Relaxed structures from a DFT study of these cases:
- a 2-atom Co cluster on bare β-Si3N4(0001)
- a single Co adatom on bare β-Si3N4(0001)
- a 3-atom Co cluster on bare β-Si3N4(0001)
- a 4-atom Co cluster on bare β-Si3N4(0001)
- a 5-atom Co cluster on bare β-Si3N4(0001)
- a 6-atom Co cluster on bare β-Si3N4(0001)

They can include metastable forms and reference structures, such as a clean host or a free molecule. Learned potentials proposed many of the starting structures, and made any amorphous part.

A slab (Co3H18N60Si45, net moment 7 μB), relaxed in r2SCAN+rVV10 with the first 60 atoms held:
126
Lattice="13.1581 0 0 -6.5791 11.3953 0 0 0 25.8" pbc="T T F"
H 10.907 0.976 2
H 6.859 1.36 2
H 1.971 1.461 2
H 4.328 4.775 2
H 0.28 5.159 2
H 8.55 5.26 2
H -2.251 8.573 2
H 6.859 8.957 2
H 1.971 9.058 2
H 4.547 1.866 2.36
H -0.658 2.726 2.36
H 9.269 3.005 2.36
H -2.032 5.664 2.36
H 5.922 6.525 2.36
H 2.69 6.803 2.36
H 4.547 9.463 2.36
H -0.657 10.323 2.36
H -3.889 10.601 2.36
N 8.772 0 3.197
Si 10.487 0.212 3.197
Si 7.731 1.379 3.197
Si 1.52 2.207 3.197
N -0.204 2.392 3.197
N 4.609 2.426 3.197
N 8.752 2.779 3.197
N 2.193 3.798 3.197
Si 3.908 4.011 3.197
Si 1.152 5.177 3.197
Si 8.099 6.006 3.197
N -1.97 6.225 3.197
N 6.376 6.19 3.197
N 2.173 6.577 3.197
N -4.386 7.597 3.197
Si -2.672 7.809 3.197
Si 7.731 8.975 3.197
Si 1.52 9.804 3.197
N -0.204 9.989 3.197
N 4.609 10.023 3.197
N -4.406 10.375 3.197
N 4.386 0 4.649
N 10.985 1.02 4.649
N 1.97 1.372 4.649
N 6.782 1.406 4.649
Si 5.059 1.591 4.649
Si -1.152 2.42 4.649
Si 9.251 3.586 4.649
N -2.193 3.798 4.649
N 4.406 4.818 4.649
N 0.203 5.205 4.649
N 8.549 5.171 4.649
Si -1.52 5.39 4.649
Si 5.427 6.218 4.649
Si 2.672 7.384 4.649
N 4.386 7.597 4.649
N -2.173 8.617 4.649
N 1.97 8.969 4.649
N 6.782 9.003 4.649
Si 5.059 9.188 4.649
Si -1.152 10.017 4.649
Si -3.908 11.183 4.649
Si 10.497 0.197 6.075
Si 7.744 1.402 6.098
Si 1.498 2.205 6.074
N -0.223 2.345 6.108
N 4.628 2.412 6.104
N 8.762 2.799 6.101
N 2.186 3.801 6.119
Si 3.911 3.988 6.087
Si 1.169 5.208 6.075
Si 8.077 6.002 6.107
N -1.914 6.215 6.119
N 6.354 6.186 6.101
N 2.156 6.628 6.117
N -4.377 7.593 6.124
Si -2.651 7.778 6.077
Si 7.742 8.987 6.074
Si 1.481 9.805 6.075
N -0.243 9.95 6.121
N 4.657 10.028 6.109
N -4.435 10.414 6.109
N 2.189 11.391 6.127
N 10.895 1.053 7.55
N 2.056 1.442 7.548
N 4.355 4.827 7.522
Si 5.364 6.244 7.546
N 6.799 8.884 7.544
N 6.801 1.374 7.553
Si 5.065 1.539 7.561
Si -1.14 2.403 7.634
Si 9.307 3.625 7.552
N -2.149 3.804 7.571
N 0.265 5.147 7.562
N 8.561 5.194 7.555
Si -1.467 5.386 7.644
Si 2.65 7.431 7.64
N 4.361 7.628 7.573
N -2.258 8.597 7.568
N 1.989 9.047 7.56
Si 5.076 9.199 7.631
Si -1.187 9.978 7.646
Si -3.931 11.185 7.636
N -2.21 11.368 7.585
Si 1.398 2.413 8.776
Si 1.422 5.263 8.803
Si -2.76 7.526 8.8
Si 7.966 8.978 8.774
Si 1.321 9.992 8.802
Si 3.82 11.386 8.776
Si 7.736 1.491 9.027
N -0.188 2.41 9.019
N 4.606 2.385 8.988
N 8.824 2.783 8.958
Si 4.049 3.998 9.015
N 6.301 6.157 8.973
N 4.615 10.016 9.025
N -4.411 10.359 9.017
Si 7.999 5.855 9.089
N -1.939 6.172 9.051
N 2.209 6.636 9.055
N -0.263 10.014 9.054
N 8.745 0.029 9.272
N 2.267 3.827 9.271
N 8.736 7.519 9.27
Co 5.943 4.879 10.229
Co 5.929 2.499 10.274
Co 7.902 3.729 10.262

A slab (Co3H18N60Si45, net moment 7 μB), relaxed in r2SCAN+rVV10 with the first 60 atoms held:
126
Lattice="13.1581 0 0 -6.5791 11.3953 0 0 0 25.8" pbc="T T F"
H 10.907 0.976 2
H 6.859 1.36 2
H 1.971 1.461 2
H 4.328 4.775 2
H 0.28 5.159 2
H 8.55 5.26 2
H -2.251 8.573 2
H 6.859 8.957 2
H 1.971 9.058 2
H 4.547 1.866 2.36
H -0.658 2.726 2.36
H 9.269 3.005 2.36
H -2.032 5.664 2.36
H 5.922 6.525 2.36
H 2.69 6.803 2.36
H 4.547 9.463 2.36
H -0.657 10.323 2.36
H -3.889 10.601 2.36
N 8.772 0 3.197
Si 10.487 0.212 3.197
Si 7.731 1.379 3.197
Si 1.52 2.207 3.197
N -0.204 2.392 3.197
N 4.609 2.426 3.197
N 8.752 2.779 3.197
N 2.193 3.798 3.197
Si 3.908 4.011 3.197
Si 1.152 5.177 3.197
Si 8.099 6.006 3.197
N -1.97 6.225 3.197
N 6.376 6.19 3.197
N 2.173 6.577 3.197
N -4.386 7.597 3.197
Si -2.672 7.809 3.197
Si 7.731 8.975 3.197
Si 1.52 9.804 3.197
N -0.204 9.989 3.197
N 4.609 10.023 3.197
N -4.406 10.375 3.197
N 4.386 0 4.649
N 10.985 1.02 4.649
N 1.97 1.372 4.649
N 6.782 1.406 4.649
Si 5.059 1.591 4.649
Si -1.152 2.42 4.649
Si 9.251 3.586 4.649
N -2.193 3.798 4.649
N 4.406 4.818 4.649
N 0.203 5.205 4.649
N 8.549 5.171 4.649
Si -1.52 5.39 4.649
Si 5.427 6.218 4.649
Si 2.672 7.384 4.649
N 4.386 7.597 4.649
N -2.173 8.617 4.649
N 1.97 8.969 4.649
N 6.782 9.003 4.649
Si 5.059 9.188 4.649
Si -1.152 10.017 4.649
Si -3.908 11.183 4.649
N 8.769 0.006 6.119
Si 10.475 0.208 6.072
Si 7.737 1.401 6.079
Si 1.486 2.192 6.082
N -0.238 2.364 6.122
N 4.661 2.413 6.123
N 8.735 2.823 6.116
N 2.198 3.79 6.134
Si 3.93 3.969 6.072
Si 1.166 5.184 6.067
Si 8.077 6.003 6.08
N -1.933 6.209 6.114
N 6.345 6.153 6.114
N 2.179 6.585 6.104
N 8.778 7.583 6.122
Si -2.649 7.793 6.081
Si 7.766 9.001 6.085
Si 1.476 9.803 6.112
N -0.237 9.966 6.107
N 4.618 10.029 6.072
N -4.412 10.413 6.11
N 6.816 1.306 7.546
N 2.025 1.424 7.544
N 0.236 5.15 7.549
N -2.249 8.648 7.534
N 6.803 8.943 7.507
N 1.999 9.01 7.542
Si 5.105 9.202 7.498
N 10.946 0.967 7.573
Si 5.092 1.545 7.646
Si -1.185 2.396 7.649
N 10.946 3.792 7.604
N 4.345 4.819 7.564
N 8.519 5.22 7.587
Si -1.521 5.382 7.642
Si 5.402 6.2 7.594
Si 2.643 7.437 7.567
N 4.381 7.602 7.618
N -2.202 11.382 7.61
Si 9.221 3.591 7.661
Si -1.129 10.015 7.664
Si -3.915 11.165 7.662
Si 7.987 1.365 8.783
Si 1.337 2.309 8.803
Si 3.881 3.735 8.792
Si 1.363 5.204 8.794
Si 7.945 6.241 8.811
Si -2.713 7.621 8.789
Si 3.859 11.311 8.818
N -0.241 2.413 9.046
N 8.737 2.766 9.031
N -1.958 6.22 9.026
N 6.32 6.382 9.041
N 2.208 6.581 9.027
Si 7.722 9.107 9.02
N 4.721 9.932 9.001
N -0.202 9.957 9.03
N -4.49 10.432 9.043
N 4.656 2.37 9.055
Si 1.414 9.663 9.137
N 2.204 3.772 9.264
N -4.374 7.646 9.264
N 2.229 11.338 9.278
Co 5.472 8.154 9.754
Co 2.657 7.981 10.309
Co 4.582 8.194 11.71

A slab (Co3H18N60Si45, net moment 7 μB), relaxed in PBEsol with the first 60 atoms held:
126
Lattice="13.1581 0 0 -6.5791 11.3953 0 0 0 25.8" pbc="T T F"
H 10.907 0.976 2
H 6.859 1.36 2
H 1.971 1.461 2
H 4.328 4.775 2
H 0.28 5.159 2
H 8.55 5.26 2
H -2.251 8.573 2
H 6.859 8.957 2
H 1.971 9.058 2
H 4.547 1.866 2.36
H -0.658 2.726 2.36
H 9.269 3.005 2.36
H -2.032 5.664 2.36
H 5.922 6.525 2.36
H 2.69 6.803 2.36
H 4.547 9.463 2.36
H -0.657 10.323 2.36
H -3.889 10.601 2.36
N 8.772 0 3.197
Si 10.487 0.212 3.197
Si 7.731 1.379 3.197
Si 1.52 2.207 3.197
N -0.204 2.392 3.197
N 4.609 2.426 3.197
N 8.752 2.779 3.197
N 2.193 3.798 3.197
Si 3.908 4.011 3.197
Si 1.152 5.177 3.197
Si 8.099 6.006 3.197
N -1.97 6.225 3.197
N 6.376 6.19 3.197
N 2.173 6.577 3.197
N -4.386 7.597 3.197
Si -2.672 7.809 3.197
Si 7.731 8.975 3.197
Si 1.52 9.804 3.197
N -0.204 9.989 3.197
N 4.609 10.023 3.197
N -4.406 10.375 3.197
N 4.386 0 4.649
N 10.985 1.02 4.649
N 1.97 1.372 4.649
N 6.782 1.406 4.649
Si 5.059 1.591 4.649
Si -1.152 2.42 4.649
Si 9.251 3.586 4.649
N -2.193 3.798 4.649
N 4.406 4.818 4.649
N 0.203 5.205 4.649
N 8.549 5.171 4.649
Si -1.52 5.39 4.649
Si 5.427 6.218 4.649
Si 2.672 7.384 4.649
N 4.386 7.597 4.649
N -2.173 8.617 4.649
N 1.97 8.969 4.649
N 6.782 9.003 4.649
Si 5.059 9.188 4.649
Si -1.152 10.017 4.649
Si -3.908 11.183 4.649
Si 10.497 0.204 6.084
Si 7.738 1.399 6.108
Si 1.504 2.2 6.083
N -0.22 2.342 6.113
N 4.624 2.412 6.107
N 8.762 2.796 6.102
N 2.184 3.8 6.133
Si 3.91 3.991 6.095
Si 1.165 5.208 6.084
Si 8.082 6 6.114
N -1.912 6.216 6.125
N 6.357 6.187 6.105
N 2.154 6.63 6.125
N -4.377 7.594 6.14
Si -2.65 7.783 6.086
Si 7.736 8.984 6.083
Si 1.484 9.802 6.084
N -0.243 9.947 6.128
N 4.658 10.031 6.115
N -4.44 10.413 6.115
N 2.189 11.392 6.143
N 4.354 4.832 7.532
N 10.893 1.07 7.559
N 2.067 1.435 7.559
N 6.795 1.382 7.566
Si 5.054 1.541 7.57
Si -1.124 2.41 7.644
Si 9.314 3.619 7.552
N -2.142 3.806 7.577
N 0.264 5.149 7.577
N 8.565 5.189 7.563
Si 5.368 6.247 7.551
N 4.359 7.63 7.587
N -2.258 8.598 7.583
N 6.786 8.87 7.555
N 1.993 9.049 7.575
Si 5.062 9.209 7.643
Si -3.933 11.169 7.647
N -2.211 11.363 7.593
Si -1.47 5.395 7.656
Si 2.645 7.425 7.656
Si -1.178 9.978 7.66
Si 10.384 0.004 8.786
Si 1.415 2.424 8.785
Si 1.431 5.257 8.818
Si -2.774 7.519 8.812
Si 7.965 8.958 8.783
Si 1.323 10.01 8.816
N -0.178 2.424 9.041
N 4.598 2.382 9.004
N 8.825 2.797 8.972
Si 4.073 4.02 9.047
N 6.295 6.127 8.995
N 4.598 10.02 9.047
N -4.402 10.341 9.039
Si 7.708 1.512 9.059
Si 8.006 5.816 9.116
N -1.948 6.161 9.08
N 2.217 6.639 9.087
N -0.267 10.025 9.083
N 8.734 0.053 9.309
N 2.286 3.83 9.309
N 8.722 7.495 9.305
Co 5.956 4.846 10.222
Co 5.916 2.535 10.267
Co 7.871 3.691 10.263

A slab (Co3H18N60Si45, net moment 7 μB), relaxed in rev-vdW-DF2 with the first 60 atoms held:
126
Lattice="13.1581 0 0 -6.5791 11.3953 0 0 0 25.8" pbc="T T F"
H 10.907 0.976 2
H 6.859 1.36 2
H 1.971 1.461 2
H 4.328 4.775 2
H 0.28 5.159 2
H 8.55 5.26 2
H -2.251 8.573 2
H 6.859 8.957 2
H 1.971 9.058 2
H 4.547 1.866 2.36
H -0.658 2.726 2.36
H 9.269 3.005 2.36
H -2.032 5.664 2.36
H 5.922 6.525 2.36
H 2.69 6.803 2.36
H 4.547 9.463 2.36
H -0.657 10.323 2.36
H -3.889 10.601 2.36
N 8.772 0 3.197
Si 10.487 0.212 3.197
Si 7.731 1.379 3.197
Si 1.52 2.207 3.197
N -0.204 2.392 3.197
N 4.609 2.426 3.197
N 8.752 2.779 3.197
N 2.193 3.798 3.197
Si 3.908 4.011 3.197
Si 1.152 5.177 3.197
Si 8.099 6.006 3.197
N -1.97 6.225 3.197
N 6.376 6.19 3.197
N 2.173 6.577 3.197
N -4.386 7.597 3.197
Si -2.672 7.809 3.197
Si 7.731 8.975 3.197
Si 1.52 9.804 3.197
N -0.204 9.989 3.197
N 4.609 10.023 3.197
N -4.406 10.375 3.197
N 4.386 0 4.649
N 10.985 1.02 4.649
N 1.97 1.372 4.649
N 6.782 1.406 4.649
Si 5.059 1.591 4.649
Si -1.152 2.42 4.649
Si 9.251 3.586 4.649
N -2.193 3.798 4.649
N 4.406 4.818 4.649
N 0.203 5.205 4.649
N 8.549 5.171 4.649
Si -1.52 5.39 4.649
Si 5.427 6.218 4.649
Si 2.672 7.384 4.649
N 4.386 7.597 4.649
N -2.173 8.617 4.649
N 1.97 8.969 4.649
N 6.782 9.003 4.649
Si 5.059 9.188 4.649
Si -1.152 10.017 4.649
Si -3.908 11.183 4.649
Si 10.498 0.201 6.09
Si 7.737 1.401 6.113
Si 1.502 2.202 6.089
N -0.224 2.343 6.12
N 4.628 2.411 6.113
N 8.762 2.799 6.109
N 2.186 3.801 6.133
Si 3.913 3.992 6.101
Si 1.165 5.209 6.09
Si 8.08 5.997 6.12
N -1.912 6.214 6.131
N 6.354 6.185 6.112
N 2.156 6.631 6.131
N -4.377 7.593 6.138
Si -2.649 7.782 6.092
Si 7.737 8.986 6.088
Si 1.483 9.802 6.09
N -0.245 9.948 6.134
N 4.659 10.028 6.122
N -4.438 10.416 6.122
N 2.188 11.392 6.142
N 4.356 4.825 7.547
N 10.893 1.059 7.571
N 2.059 1.441 7.57
N 6.8 1.382 7.579
Si 5.059 1.546 7.583
Si 9.306 3.619 7.569
N -2.147 3.805 7.588
N 0.265 5.15 7.587
N 8.559 5.193 7.579
Si 5.37 6.241 7.565
N 4.362 7.627 7.596
N -2.258 8.597 7.592
N 6.795 8.877 7.568
N 1.989 9.048 7.585
N -2.21 11.367 7.602
Si -1.132 2.404 7.655
Si -1.469 5.393 7.666
Si 2.645 7.427 7.665
Si 5.071 9.206 7.654
Si -1.18 9.977 7.669
Si -3.934 11.179 7.658
Si 10.401 0.006 8.822
Si 1.407 2.405 8.821
Si -2.757 7.534 8.846
Si 7.955 8.976 8.819
Si 1.326 9.989 8.85
Si 1.413 5.262 8.851
N 4.606 2.382 9.027
N 8.825 2.794 8.994
N 6.295 6.134 9.015
Si 7.712 1.505 9.079
N -0.19 2.418 9.061
Si 4.066 4.015 9.067
Si 8.01 5.83 9.138
N -1.946 6.162 9.094
N 2.218 6.639 9.1
N -0.27 10.021 9.097
N 4.608 10.013 9.065
N -4.402 10.358 9.059
N 8.739 0.041 9.322
N 2.273 3.827 9.322
N 8.73 7.511 9.32
Co 5.93 2.505 10.317
Co 7.894 3.715 10.314
Co 5.936 4.862 10.273

A slab (Co3H18N60Si45, net moment 5 μB), relaxed in PBEsol with the first 60 atoms held:
126
Lattice="13.1581 0 0 -6.5791 11.3953 0 0 0 25.8" pbc="T T F"
H 10.907 0.976 2
H 6.859 1.36 2
H 1.971 1.461 2
H 4.328 4.775 2
H 0.28 5.159 2
H 8.55 5.26 2
H -2.251 8.573 2
H 6.859 8.957 2
H 1.971 9.058 2
H 4.547 1.866 2.36
H -0.658 2.726 2.36
H 9.269 3.005 2.36
H -2.032 5.664 2.36
H 5.922 6.525 2.36
H 2.69 6.803 2.36
H 4.547 9.463 2.36
H -0.657 10.323 2.36
H -3.889 10.601 2.36
N 8.772 0 3.197
Si 10.487 0.212 3.197
Si 7.731 1.379 3.197
Si 1.52 2.207 3.197
N -0.204 2.392 3.197
N 4.609 2.426 3.197
N 8.752 2.779 3.197
N 2.193 3.798 3.197
Si 3.908 4.011 3.197
Si 1.152 5.177 3.197
Si 8.099 6.006 3.197
N -1.97 6.225 3.197
N 6.376 6.19 3.197
N 2.173 6.577 3.197
N -4.386 7.597 3.197
Si -2.672 7.809 3.197
Si 7.731 8.975 3.197
Si 1.52 9.804 3.197
N -0.204 9.989 3.197
N 4.609 10.023 3.197
N -4.406 10.375 3.197
N 4.386 0 4.649
N 10.985 1.02 4.649
N 1.97 1.372 4.649
N 6.782 1.406 4.649
Si 5.059 1.591 4.649
Si -1.152 2.42 4.649
Si 9.251 3.586 4.649
N -2.193 3.798 4.649
N 4.406 4.818 4.649
N 0.203 5.205 4.649
N 8.549 5.171 4.649
Si -1.52 5.39 4.649
Si 5.427 6.218 4.649
Si 2.672 7.384 4.649
N 4.386 7.597 4.649
N -2.173 8.617 4.649
N 1.97 8.969 4.649
N 6.782 9.003 4.649
Si 5.059 9.188 4.649
Si -1.152 10.017 4.649
Si -3.908 11.183 4.649
N 8.76 0.005 6.144
Si 10.466 0.211 6.071
Si 7.722 1.4 6.088
Si 1.491 2.19 6.093
N -0.238 2.364 6.124
N 4.65 2.414 6.123
N 8.729 2.815 6.119
N 2.188 3.788 6.148
Si 3.915 3.976 6.077
Si 1.145 5.184 6.118
Si 8.081 5.995 6.093
N -1.953 6.205 6.115
N 6.347 6.155 6.121
N 2.193 6.579 6.107
N 8.777 7.58 6.143
Si -2.648 7.793 6.088
Si 7.777 9.007 6.069
Si 1.478 9.795 6.117
N -0.238 9.964 6.118
N 4.599 10.025 6.085
N -4.4 10.413 6.112
N 6.782 1.296 7.548
N -2.249 8.658 7.544
N 2.026 8.997 7.546
N 6.795 8.981 7.464
Si 5.107 9.197 7.505
N 10.966 0.964 7.566
N 2.012 1.413 7.561
N 10.929 3.784 7.607
N 4.333 4.83 7.564
N 0.204 5.168 7.578
N 8.483 5.187 7.608
Si -1.537 5.379 7.644
Si 5.414 6.174 7.603
Si 2.656 7.4 7.581
N -2.222 11.382 7.645
Si 5.05 1.564 7.66
Si -1.169 2.413 7.653
Si 9.213 3.563 7.669
N 4.412 7.604 7.676
Si -1.134 10.028 7.673
Si -3.942 11.152 7.687
Si 7.942 1.329 8.794
Si 1.326 2.33 8.818
Si 3.804 3.746 8.786
Si -2.753 7.631 8.793
Si 3.85 11.382 8.836
Si 7.955 6.219 8.852
N 8.77 2.698 9.045
N -2.056 6.193 9.033
N 2.224 6.512 8.985
Si 7.654 9.08 9.001
N -0.194 9.967 9.049
N -0.267 2.382 9.076
N 4.642 2.404 9.066
Si 1.123 5.225 9.061
N 6.311 6.38 9.085
Si 1.416 9.612 9.114
N 4.678 9.929 9.079
N -4.531 10.401 9.066
N 2.162 3.775 9.288
N -4.412 7.66 9.295
N 2.211 11.298 9.309
Co 5.481 8.084 9.584
Co 2.055 7.76 10.303
Co 3.595 9.209 10.515

A slab (Co3H18N60Si45, net moment 5 μB), relaxed in rev-vdW-DF2 with the first 60 atoms held:
126
Lattice="13.1581 0 0 -6.5791 11.3953 0 0 0 25.8" pbc="T T F"
H 10.907 0.976 2
H 6.859 1.36 2
H 1.971 1.461 2
H 4.328 4.775 2
H 0.28 5.159 2
H 8.55 5.26 2
H -2.251 8.573 2
H 6.859 8.957 2
H 1.971 9.058 2
H 4.547 1.866 2.36
H -0.658 2.726 2.36
H 9.269 3.005 2.36
H -2.032 5.664 2.36
H 5.922 6.525 2.36
H 2.69 6.803 2.36
H 4.547 9.463 2.36
H -0.657 10.323 2.36
H -3.889 10.601 2.36
N 8.772 0 3.197
Si 10.487 0.212 3.197
Si 7.731 1.379 3.197
Si 1.52 2.207 3.197
N -0.204 2.392 3.197
N 4.609 2.426 3.197
N 8.752 2.779 3.197
N 2.193 3.798 3.197
Si 3.908 4.011 3.197
Si 1.152 5.177 3.197
Si 8.099 6.006 3.197
N -1.97 6.225 3.197
N 6.376 6.19 3.197
N 2.173 6.577 3.197
N -4.386 7.597 3.197
Si -2.672 7.809 3.197
Si 7.731 8.975 3.197
Si 1.52 9.804 3.197
N -0.204 9.989 3.197
N 4.609 10.023 3.197
N -4.406 10.375 3.197
N 4.386 0 4.649
N 10.985 1.02 4.649
N 1.97 1.372 4.649
N 6.782 1.406 4.649
Si 5.059 1.591 4.649
Si -1.152 2.42 4.649
Si 9.251 3.586 4.649
N -2.193 3.798 4.649
N 4.406 4.818 4.649
N 0.203 5.205 4.649
N 8.549 5.171 4.649
Si -1.52 5.39 4.649
Si 5.427 6.218 4.649
Si 2.672 7.384 4.649
N 4.386 7.597 4.649
N -2.173 8.617 4.649
N 1.97 8.969 4.649
N 6.782 9.003 4.649
Si 5.059 9.188 4.649
Si -1.152 10.017 4.649
Si -3.908 11.183 4.649
N 8.766 0.01 6.133
Si 10.474 0.216 6.085
Si 7.728 1.404 6.095
Si 1.49 2.187 6.098
N -0.239 2.366 6.131
N 4.664 2.41 6.139
N 8.727 2.827 6.13
Si 3.931 3.973 6.089
Si 1.16 5.18 6.085
Si 8.077 5.995 6.102
N -1.935 6.208 6.123
N 6.34 6.153 6.129
N 2.183 6.585 6.119
N -4.373 7.575 6.134
Si -2.645 7.796 6.096
Si 7.773 8.994 6.088
Si 1.478 9.806 6.115
N -0.24 9.96 6.125
N 4.613 10.032 6.076
N -4.404 10.41 6.12
N 2.198 3.788 6.151
N 6.807 8.924 7.494
N 2.015 9.014 7.549
Si 5.123 9.223 7.505
N 10.947 0.977 7.588
N 6.809 1.289 7.572
N 2.026 1.415 7.565
N 10.932 3.793 7.619
N 4.336 4.831 7.589
N 0.217 5.144 7.56
N 8.486 5.208 7.629
Si 5.406 6.204 7.622
Si 2.638 7.428 7.595
N -2.253 8.647 7.566
Si 5.079 1.544 7.674
Si -1.182 2.407 7.663
Si 9.205 3.58 7.69
Si -1.537 5.387 7.658
N 4.382 7.616 7.663
Si -1.119 10.003 7.698
Si -3.933 11.143 7.697
N -2.205 11.368 7.662
Si 7.974 1.331 8.83
Si 3.877 3.753 8.84
Si -2.741 7.623 8.833
Si 1.345 2.286 8.853
Si 1.28 5.19 8.878
Si 7.926 6.227 8.885
Si 3.901 11.343 8.878
N 4.802 9.977 9.023
N -0.246 2.439 9.08
N 4.646 2.37 9.095
N 8.757 2.728 9.071
N -1.985 6.207 9.063
N 6.285 6.402 9.105
N 2.137 6.594 9.061
Si 7.633 9.1 9.07
Si 1.458 9.643 9.135
N -0.168 9.945 9.075
N -4.546 10.427 9.083
N 2.195 3.773 9.308
N -4.403 7.652 9.319
N 2.249 11.3 9.326
Co 5.394 8.182 9.689
Co 2.633 7.926 10.272
Co 4.229 8.582 11.541

A slab (Co4H18N60Si45, net moment 10 μB), relaxed in r2SCAN+rVV10 with the first 60 atoms held:
127
Lattice="13.1581 0 0 -6.5791 11.3953 0 0 0 25.8" pbc="T T F"
H 10.907 0.976 2
H 6.859 1.36 2
H 1.971 1.461 2
H 4.328 4.775 2
H 0.28 5.159 2
H 8.55 5.26 2
H -2.251 8.573 2
H 6.859 8.957 2
H 1.971 9.058 2
H 4.547 1.866 2.36
H -0.658 2.726 2.36
H 9.269 3.005 2.36
H -2.032 5.664 2.36
H 5.922 6.525 2.36
H 2.69 6.803 2.36
H 4.547 9.463 2.36
H -0.657 10.323 2.36
H -3.889 10.601 2.36
N 8.772 0 3.197
Si 10.487 0.212 3.197
Si 7.731 1.379 3.197
Si 1.52 2.207 3.197
N -0.204 2.392 3.197
N 4.609 2.426 3.197
N 8.752 2.779 3.197
N 2.193 3.798 3.197
Si 3.908 4.011 3.197
Si 1.152 5.177 3.197
Si 8.099 6.006 3.197
N -1.97 6.225 3.197
N 6.376 6.19 3.197
N 2.173 6.577 3.197
N -4.386 7.597 3.197
Si -2.672 7.809 3.197
Si 7.731 8.975 3.197
Si 1.52 9.804 3.197
N -0.204 9.989 3.197
N 4.609 10.023 3.197
N -4.406 10.375 3.197
N 4.386 0 4.649
N 10.985 1.02 4.649
N 1.97 1.372 4.649
N 6.782 1.406 4.649
Si 5.059 1.591 4.649
Si -1.152 2.42 4.649
Si 9.251 3.586 4.649
N -2.193 3.798 4.649
N 4.406 4.818 4.649
N 0.203 5.205 4.649
N 8.549 5.171 4.649
Si -1.52 5.39 4.649
Si 5.427 6.218 4.649
Si 2.672 7.384 4.649
N 4.386 7.597 4.649
N -2.173 8.617 4.649
N 1.97 8.969 4.649
N 6.782 9.003 4.649
Si 5.059 9.188 4.649
Si -1.152 10.017 4.649
Si -3.908 11.183 4.649
N 8.781 0 6.12
Si 10.507 0.184 6.078
Si 7.748 1.397 6.07
Si 1.471 2.223 6.066
N -0.246 2.344 6.12
N 4.644 2.421 6.111
N 8.722 2.821 6.107
N 2.188 3.799 6.126
Si 3.912 4.001 6.079
Si 1.156 5.213 6.116
Si 8.076 6.002 6.076
N -1.959 6.196 6.1
N 6.353 6.158 6.11
N 2.186 6.607 6.108
N 8.766 7.603 6.128
Si -2.656 7.769 6.096
Si 7.746 8.998 6.077
Si 1.515 9.802 6.111
N -0.21 9.999 6.078
N 4.669 10.014 6.122
N -4.42 10.424 6.114
N 6.801 1.312 7.539
N 8.627 5.239 7.543
N -2.188 8.6 7.523
Si -1.177 9.996 7.497
N 4.365 0.019 7.628
N 10.883 0.998 7.566
N 1.972 1.453 7.556
Si 5.094 1.63 7.626
Si -1.197 2.373 7.647
Si 9.233 3.594 7.635
N 10.948 3.76 7.575
N 4.335 4.833 7.559
N 0.222 5.168 7.558
Si -1.511 5.331 7.576
Si 5.431 6.211 7.641
Si 2.707 7.431 7.585
N 4.426 7.617 7.575
N 1.933 9.007 7.582
N 6.872 9.027 7.594
Si -3.95 11.262 7.576
Si 5.109 9.198 7.659
Si 7.971 1.397 8.775
Si 1.297 2.428 8.798
Si 3.787 3.788 8.784
Si 7.988 6.216 8.774
Si -5.117 9.04 8.821
Si 3.806 11.33 8.805
N 4.578 2.397 9.03
N 8.74 2.782 9.021
N -1.989 6.163 8.976
N 6.401 6.239 9.013
N 2.238 6.594 8.978
N -0.34 10.102 8.991
N -0.28 2.357 9.055
Si 1.089 5.344 9.1
Si -2.47 7.788 9.091
Si 1.359 9.682 9.131
N 4.642 9.986 9.063
N -4.243 10.419 9.06
N 2.146 3.836 9.274
N -4.3 7.623 9.277
N 2.147 11.335 9.281
Co -2.31 10.6 9.663
Co -0.647 6.364 10.292
Co 1.341 7.62 10.292
Co -0.717 8.699 10.276
